Relaxed surfaces of Fe2Co2Ge (R-3m)

Miller indices refer to the conventional cell with roughly a = 4.0 Å, c = 12.6 Å. A slab's termination, or an adsorbate's site, needn't be the most stable one. Unless it was free, the lattice is the bulk crystal's, which may come from another functional.

A (01-15) slab (12 Co, 12 Fe and 6 Ge atoms, net moment 53.2 μB), relaxed in r2SCAN:
30
Lattice="4.0036 0 0 2.0018 7.1358 0 0 0 24.3911" pbc="T T F"
Ge 2.002 1.523 6.966
Fe 2.002 4.28 7.09
Co 4.004 0.116 7.17
Co 4.004 2.944 7.199
Fe 4.004 5.879 7.193
Fe 4.004 1.531 9.126
Co 4.004 4.423 9.115
Ge 2.002 5.862 9.143
Co 2.002 0.165 9.158
Fe 2.002 3.019 9.167
Fe 4.004 5.865 11.136
Fe 4.004 0.212 11.234
Co 2.002 1.604 11.165
Ge 4.004 3.045 11.185
Co 2.002 4.475 11.172
Ge 2.002 0.228 13.206
Co 4.004 1.669 13.226
Fe 2.002 3.06 13.157
Co 2.002 5.933 13.219
Fe 4.004 4.544 13.255
Fe 4.004 0.254 15.224
Co 4.004 3.108 15.233
Ge 2.002 4.547 15.248
Fe 2.002 1.742 15.265
Co 4.004 5.986 15.276
Co 2.002 0.329 17.192
Co 2.002 3.157 17.221
Fe 4.004 4.53 17.198
Fe 2.002 6.128 17.301
Ge 4.004 1.749 17.425

A (11-20) slab (12 Co, 12 Fe and 6 Ge atoms, net moment 52.7 μB), relaxed in r2SCAN:
30
Lattice="4.7822 0 0 1.4304 6.0706 0 0 0 24.149" pbc="T T F"
Ge 0 0 6.913
Fe 2.275 1.27 7.093
Co 4.451 2.421 7.138
Co 1.762 3.65 7.138
Fe 3.938 4.8 7.093
Co 3.483 0.6 9.06
Fe 0.872 1.783 9.08
Ge 3.106 3.035 9.061
Fe 5.341 4.288 9.08
Co 2.729 5.471 9.06
Ge 0 0 11.061
Fe 2.253 1.237 11.078
Co 4.409 2.44 11.073
Co 1.804 3.63 11.073
Fe 3.96 4.834 11.078
Co 3.48 0.595 13.076
Fe 0.854 1.798 13.071
Ge 3.106 3.035 13.088
Fe 5.359 4.272 13.071
Co 2.733 5.475 13.076
Ge 0 0 15.088
Fe 2.234 1.252 15.069
Co 4.405 2.436 15.089
Co 1.808 3.635 15.089
Fe 3.978 4.818 15.069
Co 3.437 0.615 17.011
Co 2.775 5.456 17.011
Fe 0.832 1.765 17.056
Fe 5.381 4.306 17.056
Ge 3.106 3.035 17.236

A (01-18) slab (16 Co, 16 Fe and 8 Ge atoms, net moment 70.5 μB), relaxed in r2SCAN:
40
Lattice="4.0036 0 0 0 10.1495 0 0 0 25.2048" pbc="T T F"
Fe 0 1.201 7.233
Ge 0 3.933 7.429
Co 2.002 2.584 7.489
Co 2.002 5.233 7.998
Fe 0 6.542 8.129
Fe 2.002 8.071 8.522
Ge 2.002 0.585 8.799
Co 0 9.399 8.753
Co 0 2.098 9.364
Fe 2.002 3.454 9.635
Fe 0 4.894 9.932
Co 2.002 6.273 10.156
Ge 0 7.669 10.458
Co 2.002 9.08 10.74
Fe 0 0.288 10.973
Fe 2.002 1.704 11.344
Co 0 3.109 11.606
Ge 2.002 4.52 11.923
Co 0 5.921 12.182
Fe 2.002 7.289 12.415
Fe 0 8.714 12.79
Co 2.002 10.083 13.023
Ge 0 1.334 13.282
Co 2.002 2.745 13.599
Fe 0 4.151 13.861
Fe 2.002 5.566 14.232
Co 0 6.924 14.464
Ge 2.002 8.335 14.746
Co 0 9.731 15.049
Fe 2.002 0.961 15.273
Fe 0 2.4 15.57
Co 2.002 3.757 15.84
Ge 0 5.27 16.405
Co 2.002 6.605 16.452
Fe 0 7.933 16.683
Fe 2.002 9.462 17.076
Co 0 0.622 17.207
Co 0 3.27 17.716
Ge 2.002 1.922 17.776
Fe 2.002 4.654 17.972

A (10-11) slab (16 Co, 16 Fe and 8 Ge atoms, net moment 71.3 μB), relaxed in r2SCAN:
40
Lattice="4.7822 0 0 -1.4304 7.2719 0 0 0 27.5088" pbc="T T F"
Ge -1.371 7.249 7.137
Fe 2.538 0.964 7.779
Fe -0.524 4.706 7.816
Co 0.357 2.031 8.403
Co 2.091 5.652 8.453
Co 2.999 3.034 8.988
Co -0.081 6.649 9.102
Fe 3.913 0.399 9.714
Fe 0.831 4.021 9.682
Ge 1.661 1.456 10.395
Ge 3.354 5.053 10.421
Fe 4.197 2.475 11.074
Fe 1.122 6.091 11.117
Co 2.043 3.463 11.758
Co -1.048 7.1 11.752
Co 2.985 0.832 12.4
Co -0.128 4.463 12.414
Fe 0.813 1.825 13.066
Fe 2.495 5.466 13.076
Ge 3.345 2.862 13.754
Ge 0.253 6.501 13.755
Fe 4.215 0.266 14.442
Fe 1.102 3.897 14.433
Co 2.042 1.259 15.109
Co 3.725 4.9 15.095
Co -0.137 2.263 15.757
Co 1.554 5.9 15.751
Fe 2.475 3.272 16.392
Fe -0.599 6.888 16.434
Ge 3.366 0.635 17.113
Ge 0.243 4.31 17.088
Fe 1.115 1.692 17.795
Fe 2.766 5.342 17.826
Co 3.678 2.714 18.407
Co 0.598 6.329 18.521
Co 4.671 0.06 19.106
Co 1.506 3.711 19.056
Fe 2.49 1.127 19.73
Fe -0.661 4.657 19.693
Ge 0.186 2.114 20.371
